Relaxed structures: P63/mmc InSe(0001) on F-43m BeTe(111)B

4 cells of InSe(0001) on 4 of BeTe(111)B, with [2-1-10] along [10-1]; the film is strained by −0.9% and −0.9% in the plane and +0.6% along its normal. The learned potential PET-MAD placed the film on the substrate, for up to three pairs of terminations. DFT then relaxed up to 6 Å on each side of the interface, with the rest of the substrate held and the rest of the film rigid, and the same atoms of each slab alone.

The interface (28 Be, 24 In, 24 Se and 28 Te atoms), relaxed in r2SCAN+rVV10:
104
Lattice="7.983 0 0 -3.9915 6.9135 0 0 0 60.48" pbc="T T F"
Te 0.004 0.136 7.623
Be 3.994 2.433 7.566
Te -1.877 3.388 7.621
Te 1.883 3.387 7.621
Be -2.108 5.694 7.566
Be 2.116 5.693 7.566
Te 0.005 6.91 7.681
Be -1.995 3.456 10.08
Be 2 3.457 10.079
Be -3.987 6.91 10.08
Be 0.004 6.913 10.179
Te 1.993 1.155 10.94
Te 5.999 1.155 10.941
Te 0.003 4.599 10.941
Te 3.996 4.608 10.933
Be 1.996 1.152 13.369
Be 5.987 1.152 13.369
Be 0 4.609 13.369
Be 3.991 4.609 13.369
Te 0 2.304 14.184
Te 3.991 2.304 14.184
Te -1.996 5.761 14.184
Te 1.996 5.761 14.184
Be 0 2.304 16.628
Be 3.991 2.304 16.628
Be -1.996 5.761 16.628
Be 1.996 5.761 16.628
Te 0 0 17.443
Te 3.991 0 17.443
Te -1.996 3.457 17.443
Te 1.996 3.457 17.443
Be 0 0 19.887
Be 3.991 0 19.887
Be -1.996 3.457 19.887
Be 1.996 3.457 19.887
Te 1.996 1.152 20.702
Te 5.987 1.152 20.702
Te 0 4.609 20.702
Te 3.991 4.609 20.702
Be 1.996 1.152 23.146
Be 5.987 1.152 23.146
Be 0 4.609 23.146
Be 3.991 4.609 23.146
Te -0.003 2.305 23.846
Te 3.989 2.306 23.998
Te -1.999 5.762 23.997
Te 1.993 5.762 24.001
Be -0.004 2.3 26.168
Be 3.987 2.194 26.463
Be -1.907 5.812 26.463
Be 1.89 5.816 26.467
Te -0.01 0.047 27.296
Te -1.963 3.432 27.295
Te 1.944 3.432 27.295
Te 3.979 0.002 27.412
Be -0.006 2.301 28.359
Se 3.999 2.294 30.485
Se -2 5.732 30.484
Se 2.017 5.729 30.485
Se 0.006 2.283 30.619
In 2.08 1.085 31.798
In 5.915 1.083 31.797
In 4 4.585 31.794
In 0.006 4.677 31.798
In 1.999 1.128 34.588
In 5.988 1.127 34.587
In 0.002 4.587 34.588
In 3.993 4.585 34.576
Se 0.004 2.279 35.868
Se 3.996 2.279 35.868
Se -1.992 5.736 35.868
Se 2 5.736 35.868
Se 1.999 1.134 39.015
Se 5.99 1.134 39.015
Se 0.003 4.591 39.015
Se 3.995 4.591 39.015
In 0.003 2.286 40.302
In 3.995 2.286 40.302
In -1.993 5.743 40.302
In 1.999 5.743 40.302
In 0.002 2.284 43.091
In 3.994 2.284 43.091
In -1.993 5.741 43.091
In 1.998 5.741 43.091
Se 1.998 1.132 44.378
Se 5.99 1.132 44.378
Se 0.002 4.588 44.378
Se 3.994 4.588 44.378
Se 0.007 2.283 47.523
Se 3.998 2.283 47.523
Se -1.989 5.739 47.523
Se 2.003 5.739 47.523
In 2.002 1.13 48.809
In 5.994 1.13 48.809
In 0.007 4.587 48.809
In 3.998 4.587 48.809
In 2.009 1.138 51.604
In 6 1.138 51.604
In 0.013 4.595 51.604
In 4.005 4.595 51.604
Se 0.014 2.289 52.892
Se 4.005 2.289 52.892
Se -1.982 5.745 52.892
Se 2.009 5.745 52.892

The strained slab of P63/mmc InSe(0001) alone (24 In and 24 Se atoms), relaxed in r2SCAN+rVV10:
48
Lattice="7.983 0 0 -3.9915 6.9135 0 0 0 35.84" pbc="T T F"
Se 0.009 2.276 6.725
Se 3.999 2.276 6.726
Se -1.987 5.734 6.725
Se 2.005 5.733 6.725
In 2.003 1.125 8.014
In 5.995 1.125 8.014
In 0.008 4.581 8.014
In 3.999 4.582 8.014
In 1.999 1.118 10.807
In 5.99 1.118 10.806
In 0.003 4.575 10.806
In 3.995 4.575 10.807
Se 0.002 2.271 12.092
Se 3.994 2.271 12.092
Se -1.993 5.728 12.092
Se 1.998 5.728 12.092
Se 1.997 1.126 15.238
Se 5.989 1.126 15.238
Se 0.002 4.582 15.238
Se 3.993 4.582 15.238
In 0.001 2.278 16.525
In 3.993 2.278 16.525
In -1.994 5.734 16.525
In 1.997 5.734 16.525
In 0.001 2.275 19.315
In 3.992 2.275 19.315
In -1.995 5.732 19.315
In 1.996 5.732 19.315
Se 1.996 1.123 20.602
Se 5.988 1.123 20.602
Se 0.001 4.58 20.602
Se 3.992 4.58 20.602
Se 0.005 2.274 23.747
Se 3.997 2.274 23.747
Se -1.991 5.731 23.747
Se 2.001 5.731 23.747
In 2.001 1.121 25.033
In 5.992 1.121 25.033
In 0.005 4.578 25.033
In 3.996 4.578 25.033
In 2.007 1.129 27.828
In 5.999 1.129 27.828
In 0.011 4.586 27.828
In 4.003 4.586 27.828
Se 0.012 2.28 29.115
Se 4.003 2.28 29.115
Se -1.984 5.737 29.115
Se 2.008 5.737 29.115

The interface (28 Be, 24 In, 24 Se and 28 Te atoms), relaxed in r2SCAN+rVV10:
104
Lattice="7.983 0 0 -3.9915 6.9135 0 0 0 64" pbc="T T F"
Te 5.963 3.17 7.661
Be 5.987 3.401 9.87
Be 1.998 3.535 10.708
Be 0.058 6.884 10.726
Be 3.943 6.885 10.723
Te 2.001 1.167 10.909
Te 5.992 1.202 11.038
Te -0.06 4.577 10.969
Te 4.057 4.577 10.976
Be 1.995 1.154 13.501
Be 5.987 1.15 13.512
Be -0.003 4.609 13.481
Be 3.993 4.609 13.484
Te 0 2.304 14.274
Te 3.991 2.304 14.274
Te -1.996 5.761 14.274
Te 1.996 5.761 14.274
Be 0 2.304 16.718
Be 3.991 2.304 16.718
Be -1.996 5.761 16.718
Be 1.996 5.761 16.718
Te 0 0 17.533
Te 3.991 0 17.533
Te -1.996 3.457 17.533
Te 1.996 3.457 17.533
Be 0 0 19.977
Be 3.991 0 19.977
Be -1.996 3.457 19.977
Be 1.996 3.457 19.977
Te 1.996 1.152 20.792
Te 5.987 1.152 20.792
Te 0 4.609 20.792
Te 3.991 4.609 20.792
Be 1.996 1.152 23.236
Be 5.987 1.152 23.236
Be 0 4.609 23.236
Be 3.991 4.609 23.236
Te 0 2.304 24.051
Te 3.991 2.304 24.051
Te -1.996 5.761 24.051
Te 1.996 5.761 24.051
Be -0.002 2.282 26.496
Be 3.988 2.305 26.489
Be -2.02 5.773 26.496
Be 2.013 5.773 26.496
Te 7.977 0.002 27.291
Te -1.984 3.468 27.306
Te 1.973 3.468 27.307
Te -0.006 6.895 27.305
Be 3.98 0.551 29.645
Be 2.464 3.183 29.648
Be 5.502 3.186 29.644
Be 7.974 0.002 29.711
Te 1.95 1.137 30.694
Te 6.011 1.135 30.696
Te 3.98 4.651 30.692
Se -0.018 2.316 33.979
Se 3.972 2.309 33.975
Se -2.007 5.761 33.978
Se 1.97 5.761 33.979
In 1.979 1.158 35.257
In 5.963 1.159 35.256
In -0.02 4.613 35.276
In 3.971 4.611 35.256
In 1.973 1.154 38.042
In 5.965 1.154 38.042
In 3.969 4.612 38.041
In -0.022 4.611 38.053
Se -0.02 2.306 39.328
Se 3.971 2.306 39.328
Se -2.016 5.762 39.328
Se 1.975 5.762 39.328
Se 1.975 1.161 42.474
Se 5.966 1.161 42.474
Se -0.021 4.617 42.474
Se 3.97 4.617 42.474
In -0.021 2.313 43.761
In 3.97 2.313 43.761
In -2.017 5.769 43.761
In 1.974 5.769 43.761
In -0.022 2.31 46.551
In 3.969 2.31 46.551
In -2.018 5.767 46.551
In 1.974 5.767 46.551
Se 1.974 1.158 47.838
Se 5.965 1.158 47.838
Se -0.022 4.615 47.838
Se 3.969 4.615 47.838
Se -0.018 2.309 50.983
Se 3.974 2.309 50.983
Se -2.013 5.765 50.983
Se 1.978 5.765 50.983
In 1.978 1.156 52.269
In 5.97 1.156 52.269
In -0.018 4.613 52.269
In 3.974 4.613 52.269
In 1.984 1.164 55.063
In 5.976 1.164 55.063
In -0.011 4.621 55.063
In 3.98 4.621 55.063
Se -0.011 2.315 56.351
Se 3.981 2.315 56.351
Se -2.007 5.772 56.351
Se 1.985 5.772 56.351
